Relaxed structures from a DFT study of Pd on Mo's site in free-standing monolayer 2H-MoTe2

They can include metastable forms and reference structures, such as a clean host or a free molecule. Learned potentials proposed many of the starting structures, and made any amorphous part.

A slab (Mo35PdTe72, charge +1, net moment 1 μB), relaxed in r2SCAN+rVV10:
108
Lattice="21.2375 0 0 -10.6187 18.3922 0 0 0 20" pbc="T T F"
Te 1.764 5.149 8.142
Te -5.232 17.339 8.138
Te 7.097 2.04 8.21
Te 14.141 2.049 8.209
Te 3.578 2.059 8.209
Te 10.619 2.052 8.196
Te 17.664 2.052 8.194
Te -1.767 5.128 8.157
Te 5.307 5.126 8.215
Te 8.846 5.116 8.206
Te 12.383 5.118 8.205
Te 15.922 5.123 8.21
Te -3.547 8.174 8.207
Te -0.002 8.168 8.226
Te 3.544 8.182 8.202
Te 7.082 8.182 8.197
Te 10.615 8.183 8.206
Te 14.149 8.181 8.197
Te -5.309 11.235 8.206
Te -1.767 11.235 8.197
Te 1.765 11.237 8.198
Te 5.305 11.235 8.204
Te 8.848 11.247 8.206
Te 12.387 11.249 8.209
Te -7.044 14.296 8.178
Te -3.526 14.296 8.217
Te 0.001 14.296 8.198
Te 3.523 14.296 8.211
Te 7.036 14.286 8.181
Te 10.619 14.324 8.21
Te 5.24 17.345 8.16
Te 8.721 17.348 8.245
Te -1.749 17.369 8.203
Te 1.756 17.371 8.203
Te -8.757 17.391 8.294
Te 0.019 1.97 8.385
Mo 10.624 0.013 10
Mo 17.528 0.015 10
Mo 5.339 3.078 10
Mo 8.862 3.067 10
Mo 12.378 3.071 10
Mo 15.912 3.076 10
Mo 1.864 3.211 10
Mo 19.378 3.163 10
Mo -3.519 6.123 10
Mo -0.005 6.085 10
Mo 3.504 6.143 10
Mo 10.615 6.139 10
Mo 14.152 6.147 10
Mo 7.081 6.152 10
Mo -1.783 9.203 10
Mo 1.783 9.204 10
Mo 5.318 9.196 10
Mo 8.843 9.206 10
Mo 12.389 9.204 10
Mo 15.914 9.191 10
Mo -3.532 12.244 10
Mo -7.073 12.278 10
Mo -0.001 12.256 10
Mo 3.533 12.251 10
Mo 7.07 12.27 10
Mo 10.614 12.276 10
Mo -8.785 15.278 10
Mo -5.308 15.339 10
Mo -1.749 15.328 10
Mo 1.756 15.327 10
Mo 5.299 15.336 10
Mo 8.781 15.278 10
Pd 10.552 18.129 10
Mo -6.862 18.389 10
Mo -3.526 18.365 10
Mo 3.531 18.381 10
Te 0.019 1.97 11.615
Te -8.756 17.391 11.706
Te 7.097 2.04 11.79
Te 14.141 2.049 11.791
Te 3.579 2.059 11.791
Te 10.619 2.052 11.804
Te 17.664 2.052 11.806
Te -1.767 5.128 11.844
Te 5.307 5.126 11.785
Te 8.846 5.116 11.794
Te 12.382 5.118 11.795
Te 15.922 5.123 11.79
Te -3.547 8.174 11.793
Te -0.002 8.168 11.774
Te 3.544 8.182 11.798
Te 7.082 8.182 11.803
Te 10.615 8.183 11.794
Te 14.149 8.181 11.803
Te -5.309 11.235 11.794
Te -1.767 11.235 11.803
Te 1.765 11.237 11.802
Te 5.305 11.235 11.796
Te 8.848 11.247 11.794
Te 12.387 11.249 11.791
Te -7.044 14.296 11.822
Te -3.526 14.296 11.783
Te 0.001 14.296 11.802
Te 3.523 14.296 11.789
Te 7.036 14.286 11.819
Te 10.618 14.324 11.79
Te 5.239 17.345 11.84
Te 8.721 17.348 11.755
Te -1.749 17.369 11.797
Te 1.756 17.371 11.797
Te 1.764 5.149 11.858
Te -5.232 17.339 11.862

A slab (Mo35PdTe72, charge +1, net moment 3 μB), relaxed in r2SCAN+rVV10:
108
Lattice="21.2375 0 0 -10.6187 18.3922 0 0 0 20" pbc="T T F"
Te 3.55 2.05 8.205
Te 7.086 2.041 8.209
Te 10.618 2.048 8.197
Te 14.15 2.041 8.21
Te 17.687 2.049 8.205
Te 5.311 5.116 8.21
Te 8.849 5.109 8.206
Te 12.388 5.109 8.206
Te 15.926 5.116 8.21
Te -1.77 5.162 8.158
Te 1.77 5.162 8.158
Te -3.546 8.183 8.204
Te 0 8.185 8.218
Te 3.546 8.183 8.204
Te 7.083 8.172 8.197
Te 10.618 8.173 8.206
Te 14.154 8.172 8.197
Te -5.306 11.23 8.204
Te -1.767 11.242 8.198
Te 1.766 11.241 8.198
Te 5.305 11.23 8.204
Te 8.843 11.234 8.21
Te 12.394 11.235 8.21
Te -7.034 14.278 8.158
Te -3.53 14.299 8.218
Te 0 14.301 8.198
Te 3.529 14.299 8.218
Te 7.032 14.277 8.159
Te 10.618 14.292 8.205
Te -5.263 17.344 8.158
Te 5.262 17.343 8.159
Te -1.76 17.372 8.204
Te 1.759 17.371 8.204
Te 0 2.094 8.308
Te -8.806 17.345 8.308
Te 8.803 17.344 8.307
Mo 10.618 0.012 10
Pd 21.235 -0.001 10
Mo 5.317 3.07 10
Mo 8.856 3.062 10
Mo 12.38 3.063 10
Mo 15.92 3.07 10
Mo -1.842 3.197 10
Mo 1.842 3.197 10
Mo -3.523 6.139 10
Mo 0 6.117 10
Mo 3.523 6.139 10
Mo 7.08 6.139 10
Mo 10.619 6.131 10
Mo 14.157 6.138 10
Mo -1.781 9.208 10
Mo 1.78 9.208 10
Mo 5.319 9.19 10
Mo 8.843 9.191 10
Mo 12.394 9.191 10
Mo 15.918 9.19 10
Mo -3.535 12.246 10
Mo 3.534 12.246 10.001
Mo -7.064 12.272 10
Mo 0 12.261 10
Mo 7.063 12.271 10
Mo 10.618 12.252 10
Mo -8.771 15.198 10
Mo 8.77 15.199 10
Mo -5.322 15.334 10
Mo -1.755 15.33 10
Mo 1.754 15.33 10
Mo 5.32 15.333 10
Mo -6.929 18.389 10
Mo -3.541 18.374 10
Mo 3.54 18.374 10
Mo 6.929 18.388 10
Te 0 2.094 11.692
Te -8.806 17.345 11.691
Te 8.804 17.344 11.693
Te 3.55 2.05 11.795
Te 7.086 2.041 11.791
Te 10.618 2.048 11.804
Te 14.151 2.041 11.791
Te 17.687 2.049 11.795
Te 5.31 5.116 11.791
Te 8.849 5.109 11.795
Te 12.388 5.109 11.795
Te 15.927 5.116 11.791
Te -1.77 5.162 11.842
Te 1.77 5.162 11.842
Te -3.546 8.183 11.797
Te 0 8.185 11.782
Te 3.546 8.182 11.797
Te 7.083 8.172 11.804
Te 10.619 8.173 11.795
Te 14.154 8.172 11.803
Te -5.306 11.23 11.797
Te -1.767 11.241 11.802
Te 1.766 11.241 11.803
Te 5.305 11.23 11.797
Te 8.843 11.234 11.791
Te 12.394 11.235 11.791
Te -7.034 14.278 11.842
Te -3.53 14.299 11.782
Te -0.001 14.301 11.803
Te 3.529 14.299 11.783
Te 7.033 14.278 11.842
Te 10.618 14.292 11.795
Te -5.264 17.344 11.842
Te 5.262 17.344 11.842
Te -1.76 17.372 11.796
Te 1.759 17.372 11.797

A slab (Mo35PdTe72, charge +1, net moment 1 μB), relaxed in r2SCAN+rVV10:
108
Lattice="21.2375 0 0 -10.6187 18.3922 0 0 0 20" pbc="T T F"
Te 7.083 2.041 8.211
Te 10.618 2.048 8.196
Te 14.152 2.042 8.211
Te 3.548 2.051 8.203
Te 17.686 2.053 8.2
Te 5.309 5.118 8.21
Te 8.848 5.108 8.206
Te 12.387 5.108 8.205
Te 15.927 5.118 8.21
Te -1.771 5.163 8.161
Te 1.77 5.165 8.159
Te -3.546 8.185 8.203
Te -0.001 8.188 8.217
Te 3.545 8.186 8.203
Te 7.082 8.171 8.197
Te 10.618 8.171 8.204
Te 14.155 8.171 8.198
Te -5.305 11.229 8.203
Te -1.766 11.244 8.198
Te 1.767 11.244 8.197
Te 5.305 11.231 8.202
Te 8.842 11.232 8.211
Te 12.396 11.231 8.211
Te -7.034 14.276 8.157
Te -3.531 14.3 8.219
Te 0 14.303 8.197
Te 3.532 14.302 8.218
Te 7.035 14.278 8.157
Te 10.619 14.285 8.199
Te -5.267 17.344 8.158
Te 5.27 17.346 8.159
Te -1.761 17.372 8.204
Te 1.761 17.373 8.203
Te 0.001 2.093 8.313
Te -8.809 17.341 8.312
Te 8.811 17.341 8.31
Pd 0 0.003 10.001
Mo 3.692 0.004 10
Mo 10.619 0.012 10
Mo 17.551 0.008 10
Mo 5.313 3.072 10
Mo 8.855 3.062 10
Mo 12.38 3.062 10
Mo 15.924 3.071 10
Mo 1.844 3.2 10.001
Mo 19.391 3.195 10.001
Mo -3.524 6.143 10
Mo 0 6.121 10
Mo 3.523 6.144 10
Mo 7.079 6.138 10
Mo 10.618 6.129 10
Mo 14.156 6.137 10
Mo -1.781 9.21 10
Mo 1.78 9.211 10
Mo 5.319 9.193 10
Mo 8.843 9.188 10
Mo 12.393 9.188 10
Mo 15.919 9.191 10
Mo -3.536 12.246 10
Mo 3.536 12.248 10
Mo -7.062 12.27 10
Mo 0 12.264 10
Mo 7.062 12.272 10
Mo 10.62 12.252 10
Mo 8.779 15.186 10
Mo 12.461 15.184 10
Mo -5.326 15.334 10
Mo -1.754 15.332 10
Mo 1.755 15.332 9.999
Mo 5.327 15.335 9.999
Mo -3.544 18.372 10
Mo 3.543 18.373 9.999
Te 0.001 2.093 11.688
Te -8.808 17.341 11.689
Te 8.811 17.341 11.69
Te 7.083 2.041 11.789
Te 10.618 2.047 11.803
Te 14.152 2.041 11.789
Te 3.548 2.051 11.798
Te 17.686 2.053 11.8
Te 5.309 5.118 11.791
Te 8.848 5.108 11.795
Te 12.387 5.108 11.795
Te 15.927 5.118 11.79
Te -1.771 5.163 11.84
Te 1.77 5.166 11.842
Te -3.545 8.185 11.797
Te 0 8.188 11.783
Te 3.545 8.186 11.797
Te 7.082 8.171 11.803
Te 10.618 8.171 11.796
Te 14.155 8.171 11.803
Te -5.304 11.229 11.798
Te -1.766 11.244 11.802
Te 1.767 11.245 11.802
Te 5.305 11.232 11.797
Te 8.842 11.232 11.789
Te 12.395 11.232 11.789
Te -7.034 14.276 11.843
Te -3.531 14.3 11.781
Te 0.001 14.303 11.802
Te 3.532 14.302 11.78
Te 7.035 14.278 11.842
Te 10.619 14.285 11.801
Te -5.267 17.344 11.843
Te 5.27 17.346 11.84
Te -1.76 17.372 11.796
Te 1.761 17.373 11.796

A slab (Mo35PdTe72, charge +2), relaxed in HSE06:
108
Lattice="21.0747 0 0 -10.5374 18.2512 0 0 0 20" pbc="T T F"
Te 3.571 2.044 8.191
Te 7.05 2.033 8.218
Te 10.537 2.039 8.2
Te 14.024 2.033 8.217
Te 17.503 2.044 8.19
Te -1.756 5.075 8.159
Te 1.756 5.075 8.159
Te 5.279 5.092 8.215
Te 8.786 5.083 8.21
Te 12.288 5.083 8.21
Te 15.796 5.092 8.215
Te -3.519 8.107 8.211
Te 0 8.084 8.236
Te 3.518 8.107 8.211
Te 7.034 8.122 8.202
Te 10.537 8.125 8.211
Te 14.041 8.122 8.202
Te -5.265 11.144 8.212
Te -1.752 11.141 8.205
Te 1.752 11.141 8.205
Te 5.265 11.145 8.211
Te 8.781 11.165 8.213
Te 12.294 11.165 8.213
Te -6.986 14.18 8.185
Te -3.498 14.185 8.222
Te 0 14.182 8.205
Te 3.497 14.185 8.221
Te 6.986 14.181 8.185
Te 10.537 14.217 8.217
Te -5.195 17.213 8.16
Te -1.737 17.236 8.208
Te 1.736 17.236 8.208
Te 5.195 17.213 8.159
Te -8.658 17.237 8.269
Te 8.659 17.239 8.269
Te 0 1.935 8.389
Mo 3.701 0.036 10
Mo 10.537 0.017 10
Mo 17.372 0.036 9.999
Mo 1.868 3.127 10
Mo 5.291 3.061 10
Mo 8.798 3.051 10
Mo 12.277 3.05 10
Mo 15.782 3.06 10
Mo 19.206 3.126 9.999
Mo 0 6.005 10
Mo -3.488 6.073 10
Mo 3.488 6.073 10
Mo 7.032 6.105 10.001
Mo 10.537 6.098 10.001
Mo 14.042 6.105 10.001
Mo -1.77 9.119 10
Mo 1.77 9.119 10
Mo 5.28 9.117 10
Mo 8.778 9.139 10.001
Mo 12.296 9.138 10.001
Mo 15.794 9.117 10.001
Mo -3.506 12.15 10
Mo 3.506 12.15 10
Mo -7.016 12.181 10
Mo 0 12.155 10
Mo 7.016 12.181 10
Mo 10.537 12.186 10
Mo -8.712 15.176 10
Mo -5.269 15.223 10
Mo -1.739 15.21 10
Mo 1.739 15.209 10
Mo 5.268 15.224 9.999
Mo 8.712 15.177 9.999
Pd 10.539 17.954 9.998
Mo -3.5 18.235 10
Mo 3.499 18.235 10
Te 0 1.932 11.609
Te -8.659 17.238 11.73
Te 8.659 17.239 11.728
Te 3.571 2.043 11.809
Te 7.05 2.033 11.783
Te 10.537 2.039 11.801
Te 14.024 2.033 11.783
Te 17.503 2.043 11.808
Te -1.756 5.074 11.841
Te 1.755 5.074 11.841
Te 5.278 5.092 11.786
Te 8.786 5.083 11.791
Te 12.288 5.083 11.791
Te 15.796 5.091 11.785
Te -3.519 8.106 11.79
Te 0 8.084 11.764
Te 3.518 8.107 11.79
Te 7.034 8.122 11.799
Te 10.537 8.125 11.79
Te 14.041 8.122 11.799
Te -5.265 11.145 11.789
Te -1.752 11.141 11.795
Te 1.752 11.141 11.795
Te 5.265 11.145 11.789
Te 8.781 11.165 11.787
Te 12.294 11.165 11.787
Te -6.986 14.18 11.815
Te -3.498 14.185 11.778
Te 0 14.182 11.795
Te 3.498 14.185 11.778
Te 6.986 14.181 11.814
Te 10.537 14.217 11.782
Te -5.196 17.213 11.84
Te -1.737 17.236 11.792
Te 1.737 17.236 11.791
Te 5.196 17.213 11.839

A slab (Mo35PdTe72, charge +1, net moment 3 μB), relaxed in HSE06:
108
Lattice="21.0747 0 0 -10.5374 18.2512 0 0 0 20" pbc="T T F"
Te 3.526 2.036 8.215
Te 7.034 2.024 8.218
Te 10.537 2.032 8.205
Te 14.04 2.024 8.217
Te 17.548 2.036 8.216
Te -1.757 5.127 8.163
Te 1.756 5.126 8.163
Te 5.27 5.08 8.218
Te 8.782 5.07 8.214
Te 12.293 5.07 8.214
Te 15.805 5.08 8.218
Te -3.519 8.123 8.211
Te 0 8.123 8.227
Te 3.518 8.123 8.21
Te 7.028 8.11 8.205
Te 10.537 8.111 8.214
Te 14.046 8.109 8.205
Te -5.262 11.142 8.211
Te 5.261 11.142 8.21
Te 8.773 11.147 8.217
Te 12.302 11.147 8.218
Te -1.753 11.156 8.206
Te 1.752 11.156 8.205
Te -6.976 14.165 8.164
Te -3.502 14.189 8.227
Te -0.001 14.191 8.206
Te 3.501 14.189 8.226
Te 6.975 14.166 8.163
Te 10.538 14.18 8.214
Te -5.219 17.21 8.164
Te -1.744 17.237 8.211
Te 1.743 17.237 8.211
Te 5.217 17.209 8.162
Te -0.001 2.08 8.315
Te -8.732 17.21 8.312
Te 8.733 17.211 8.312
Mo 10.537 0.011 10.001
Mo 5.28 3.049 10.001
Mo 8.789 3.039 10.001
Mo 12.285 3.038 10.001
Mo 15.793 3.048 10
Mo -1.827 3.181 10
Mo 1.827 3.18 10
Mo -3.495 6.097 10.001
Mo -0.001 6.07 10
Mo 3.495 6.097 10.001
Mo 7.026 6.093 10.001
Mo 10.537 6.084 10.001
Mo 14.049 6.093 10.001
Mo -1.767 9.138 10.001
Mo 1.767 9.138 10.001
Mo 5.278 9.12 10.001
Mo 8.774 9.12 10.001
Mo 12.3 9.12 10.001
Mo 15.796 9.12 10.001
Mo -7.005 12.175 10.001
Mo -3.507 12.152 10.001
Mo 0 12.167 10.001
Mo 3.506 12.152 10
Mo 7.004 12.175 10
Mo 10.537 12.154 10
Mo -8.698 15.08 9.999
Mo 8.697 15.08 9.998
Mo -5.28 15.216 10.001
Mo -1.74 15.212 10.001
Mo 1.739 15.212 10.001
Mo 5.279 15.216 9.999
Pd -10.536 18.246 9.997
Mo -6.87 18.244 10
Mo -3.509 18.229 10.001
Mo 3.509 18.23 10
Mo 6.868 18.242 9.999
Te -0.001 2.08 11.684
Te -8.733 17.209 11.686
Te 8.733 17.209 11.685
Te 3.525 2.035 11.785
Te 7.033 2.024 11.784
Te 10.537 2.032 11.797
Te 14.04 2.024 11.784
Te 17.549 2.035 11.784
Te -1.757 5.126 11.838
Te 1.756 5.125 11.837
Te 5.269 5.08 11.784
Te 8.781 5.07 11.788
Te 12.293 5.07 11.788
Te 15.805 5.079 11.784
Te -3.519 8.122 11.791
Te 0 8.123 11.775
Te 3.518 8.122 11.791
Te 7.028 8.11 11.797
Te 10.537 8.111 11.788
Te 14.046 8.11 11.798
Te -5.263 11.143 11.791
Te 5.262 11.143 11.791
Te 8.773 11.148 11.783
Te 12.301 11.148 11.784
Te -1.752 11.156 11.797
Te 1.752 11.156 11.796
Te -6.977 14.166 11.836
Te -3.503 14.19 11.775
Te 0 14.191 11.796
Te 3.502 14.19 11.775
Te 6.977 14.167 11.835
Te 10.537 14.181 11.784
Te -5.22 17.21 11.837
Te -1.744 17.237 11.791
Te 1.743 17.237 11.791
Te 5.219 17.209 11.836

A slab (Mo35PdTe72, charge +1, net moment 1 μB), relaxed in HSE06:
108
Lattice="21.0747 0 0 -10.5374 18.2512 0 0 0 20" pbc="T T F"
Te 3.527 2.038 8.212
Te 7.033 2.024 8.219
Te 10.537 2.032 8.205
Te 14.042 2.025 8.219
Te 17.549 2.038 8.212
Te -1.756 5.128 8.165
Te 1.757 5.128 8.165
Te 5.269 5.082 8.218
Te 8.782 5.07 8.214
Te 12.293 5.07 8.214
Te 15.806 5.081 8.218
Te -3.518 8.125 8.211
Te 0 8.125 8.226
Te 3.518 8.125 8.21
Te 7.028 8.109 8.205
Te 10.538 8.109 8.213
Te 14.047 8.109 8.206
Te -5.261 11.143 8.21
Te 5.261 11.143 8.209
Te 8.772 11.145 8.219
Te 12.303 11.145 8.219
Te -1.752 11.157 8.206
Te 1.752 11.157 8.206
Te -6.977 14.165 8.164
Te -3.503 14.191 8.228
Te 0 14.193 8.205
Te 3.503 14.191 8.227
Te 6.977 14.166 8.163
Te 10.538 14.173 8.208
Te -5.223 17.21 8.165
Te -1.744 17.238 8.21
Te 1.744 17.238 8.21
Te 5.223 17.211 8.164
Te 0.001 2.08 8.317
Te -8.738 17.207 8.316
Te 8.739 17.208 8.316
Pd 0.001 0.001 9.999
Mo 3.667 0 10
Mo 10.537 0.012 10.001
Mo 17.408 0 10
Mo 8.79 3.039 10.001
Mo 12.285 3.039 10.001
Mo 15.797 3.05 10.001
Mo 5.277 3.051 10.001
Mo -1.83 3.179 10
Mo 1.83 3.18 10
Mo -3.495 6.1 10.001
Mo 0 6.073 10.001
Mo 3.496 6.101 10.001
Mo 7.026 6.092 10.001
Mo 10.537 6.083 10.001
Mo 14.049 6.092 10.001
Mo -1.767 9.14 10.001
Mo 1.767 9.14 10.001
Mo 5.278 9.122 10.001
Mo 8.775 9.118 10.001
Mo 12.3 9.118 10.001
Mo 15.797 9.121 10.001
Mo -7.002 12.174 10.001
Mo -3.507 12.152 10.001
Mo 0 12.17 10.001
Mo 3.508 12.152 10.001
Mo 7.002 12.174 10
Mo 10.538 12.154 10
Mo 8.705 15.067 9.999
Mo 12.37 15.067 10
Mo -5.284 15.217 10.001
Mo -1.74 15.214 10.001
Mo 1.74 15.214 10.001
Mo 5.284 15.217 10
Mo -3.511 18.229 10.001
Mo 3.511 18.229 10
Te 0.001 2.08 11.683
Te -8.738 17.207 11.684
Te 8.739 17.206 11.683
Te 3.526 2.037 11.788
Te 7.033 2.024 11.782
Te 10.537 2.032 11.798
Te 14.042 2.024 11.783
Te 17.549 2.037 11.788
Te -1.756 5.127 11.836
Te 1.757 5.127 11.836
Te 5.269 5.082 11.784
Te 8.782 5.07 11.789
Te 12.293 5.07 11.789
Te 15.806 5.081 11.784
Te -3.518 8.124 11.792
Te 0 8.125 11.776
Te 3.518 8.125 11.791
Te 7.028 8.109 11.797
Te 10.537 8.11 11.789
Te 14.047 8.109 11.797
Te -5.261 11.143 11.793
Te 5.261 11.143 11.792
Te 8.772 11.146 11.782
Te 12.303 11.146 11.783
Te -1.752 11.157 11.796
Te 1.752 11.157 11.796
Te -6.977 14.166 11.837
Te -3.504 14.191 11.774
Te 0 14.193 11.797
Te 3.504 14.191 11.774
Te 6.978 14.166 11.836
Te 10.537 14.174 11.79
Te -5.223 17.21 11.836
Te -1.744 17.238 11.791
Te 1.745 17.238 11.791
Te 5.224 17.21 11.836

A slab (Mo35PdTe72, charge +1, net moment 1 μB), relaxed in HSE06:
108
Lattice="21.0747 0 0 -10.5374 18.2512 0 0 0 20" pbc="T T F"
Te 3.526 2.036 8.213
Te 7.032 2.024 8.218
Te 10.537 2.031 8.203
Te 14.042 2.023 8.217
Te 17.549 2.037 8.213
Te -1.756 5.126 8.164
Te 1.757 5.126 8.164
Te 5.269 5.081 8.216
Te 8.781 5.069 8.212
Te 12.293 5.069 8.212
Te 15.806 5.08 8.217
Te -3.517 8.124 8.209
Te 0 8.124 8.224
Te 3.518 8.124 8.208
Te 7.028 8.108 8.204
Te 10.538 8.108 8.211
Te 14.047 8.108 8.204
Te -5.261 11.142 8.208
Te 5.262 11.143 8.207
Te 8.773 11.145 8.218
Te 12.303 11.144 8.218
Te -1.752 11.157 8.204
Te 1.752 11.157 8.204
Te -6.978 14.165 8.165
Te -3.504 14.19 8.227
Te 0 14.192 8.203
Te 3.504 14.191 8.226
Te 6.979 14.166 8.164
Te 10.537 14.172 8.21
Te -5.224 17.209 8.165
Te -1.745 17.237 8.209
Te 1.745 17.238 8.209
Te 5.224 17.21 8.163
Te 0 2.079 8.319
Te -8.739 17.207 8.318
Te 8.74 17.209 8.319
Pd 0.002 0.001 10.003
Mo 3.665 -0.001 10.002
Mo 10.537 0.011 9.999
Mo 17.407 0 10.001
Mo 8.789 3.038 9.999
Mo 12.285 3.037 9.999
Mo 15.797 3.049 10
Mo 5.277 3.051 10
Mo -1.83 3.179 10.001
Mo 1.83 3.18 10.001
Mo -3.494 6.1 10
Mo 0 6.073 10
Mo 3.496 6.1 10
Mo 7.026 6.091 9.999
Mo 10.537 6.082 9.999
Mo 14.049 6.091 9.999
Mo -1.766 9.14 9.999
Mo 1.767 9.14 9.999
Mo 5.278 9.122 9.999
Mo 8.775 9.117 9.999
Mo 12.3 9.117 9.999
Mo 15.798 9.121 9.999
Mo -7.003 12.172 10
Mo -3.507 12.151 9.999
Mo 0 12.169 9.999
Mo 3.508 12.151 9.999
Mo 7.003 12.174 9.999
Mo 10.538 12.153 10
Mo 8.706 15.068 10.001
Mo 12.369 15.067 10.002
Mo -5.284 15.216 10.001
Mo -1.74 15.213 9.999
Mo 1.74 15.213 9.999
Mo 5.284 15.217 9.999
Mo -3.512 18.228 10
Mo 3.512 18.228 9.999
Te 0 2.081 11.684
Te -8.737 17.206 11.687
Te 8.738 17.208 11.685
Te 3.527 2.037 11.789
Te 7.033 2.024 11.781
Te 10.537 2.031 11.796
Te 14.041 2.023 11.782
Te 17.549 2.038 11.788
Te -1.756 5.128 11.836
Te 1.757 5.128 11.836
Te 5.269 5.082 11.783
Te 8.782 5.069 11.786
Te 12.293 5.069 11.786
Te 15.806 5.081 11.782
Te -3.517 8.124 11.79
Te 0 8.125 11.774
Te 3.518 8.125 11.79
Te 7.028 8.108 11.795
Te 10.537 8.108 11.787
Te 14.047 8.108 11.795
Te -5.261 11.142 11.791
Te 5.261 11.142 11.791
Te 8.772 11.144 11.781
Te 12.303 11.143 11.782
Te -1.752 11.157 11.795
Te 1.752 11.157 11.794
Te -6.977 14.164 11.837
Te -3.503 14.19 11.773
Te 0 14.192 11.795
Te 3.504 14.19 11.772
Te 6.977 14.165 11.836
Te 10.537 14.171 11.792
Te -5.223 17.209 11.837
Te -1.745 17.237 11.79
Te 1.745 17.237 11.789
Te 5.223 17.209 11.836

A slab (Mo35PdTe72), relaxed in HSE06:
108
Lattice="21.0747 0 0 -10.5374 18.2512 0 0 0 20" pbc="T T F"
Te 7.053 2.028 8.227
Te 10.537 2.034 8.209
Te 14.021 2.028 8.227
Te 3.59 2.059 8.176
Te 17.484 2.059 8.176
Te -1.758 5.041 8.184
Te 1.757 5.041 8.184
Te 5.278 5.099 8.225
Te 8.787 5.085 8.211
Te 12.288 5.085 8.211
Te 15.796 5.099 8.225
Te -3.511 8.108 8.208
Te 0 8.07 8.243
Te 3.511 8.107 8.207
Te 7.031 8.129 8.207
Te 10.537 8.133 8.219
Te 14.043 8.129 8.207
Te -5.259 11.146 8.216
Te -1.75 11.137 8.206
Te 1.749 11.137 8.206
Te 5.259 11.146 8.216
Te 8.78 11.179 8.217
Te 12.294 11.179 8.217
Te -6.978 14.181 8.179
Te -3.495 14.186 8.226
Te 0 14.176 8.208
Te 3.495 14.186 8.226
Te 6.978 14.181 8.179
Te 10.537 14.247 8.238
Te -5.19 17.219 8.171
Te -1.73 17.228 8.203
Te 1.729 17.228 8.203
Te 5.19 17.219 8.171
Te -8.628 17.256 8.281
Te 8.628 17.256 8.28
Te 0 1.833 8.442
Mo 10.537 0 10
Mo 3.735 0.095 10
Mo 17.339 0.094 10
Mo 1.902 3.065 10
Mo 5.292 3.062 10
Mo 8.8 3.057 10
Mo 12.274 3.057 10
Mo 15.782 3.062 10
Mo 19.172 3.065 10
Mo 0 5.996 10.001
Mo -3.485 6.093 10
Mo 3.484 6.093 10
Mo 7.042 6.112 10
Mo 10.537 6.1 10
Mo 14.032 6.112 10
Mo -1.77 9.12 10
Mo 1.769 9.12 10
Mo 5.268 9.119 10
Mo 15.806 9.119 10
Mo 8.776 9.152 10
Mo 12.299 9.152 10
Mo -7.008 12.186 10
Mo -3.497 12.15 10
Mo 0 12.15 10
Mo 3.497 12.15 10
Mo 7.008 12.186 10
Mo 10.537 12.196 10
Mo -8.673 15.183 10
Mo -5.266 15.213 10
Mo -1.734 15.208 10
Mo 1.733 15.208 10
Mo 5.266 15.213 10
Mo 8.673 15.183 10
Pd 10.537 17.802 10
Mo -3.473 18.217 10
Mo 3.473 18.217 10
Te 0 1.833 11.559
Te -8.628 17.257 11.719
Te 8.627 17.256 11.719
Te 7.053 2.028 11.773
Te 10.537 2.034 11.791
Te 14.021 2.028 11.773
Te 3.59 2.059 11.824
Te 17.484 2.059 11.824
Te -1.758 5.041 11.817
Te 1.757 5.041 11.817
Te 5.278 5.099 11.775
Te 8.787 5.085 11.79
Te 12.288 5.085 11.79
Te 15.796 5.099 11.775
Te -3.511 8.108 11.793
Te 0 8.07 11.758
Te 3.511 8.107 11.793
Te 7.031 8.129 11.793
Te 10.537 8.133 11.782
Te 14.043 8.129 11.793
Te -5.259 11.147 11.785
Te -1.75 11.138 11.795
Te 1.749 11.138 11.795
Te 5.259 11.147 11.785
Te 8.78 11.179 11.784
Te 12.294 11.18 11.784
Te -6.978 14.182 11.821
Te -3.495 14.186 11.775
Te 0 14.176 11.793
Te 3.495 14.186 11.775
Te 6.977 14.181 11.821
Te 10.537 14.247 11.762
Te -5.19 17.219 11.829
Te -1.73 17.228 11.797
Te 1.729 17.228 11.797
Te 5.19 17.219 11.829
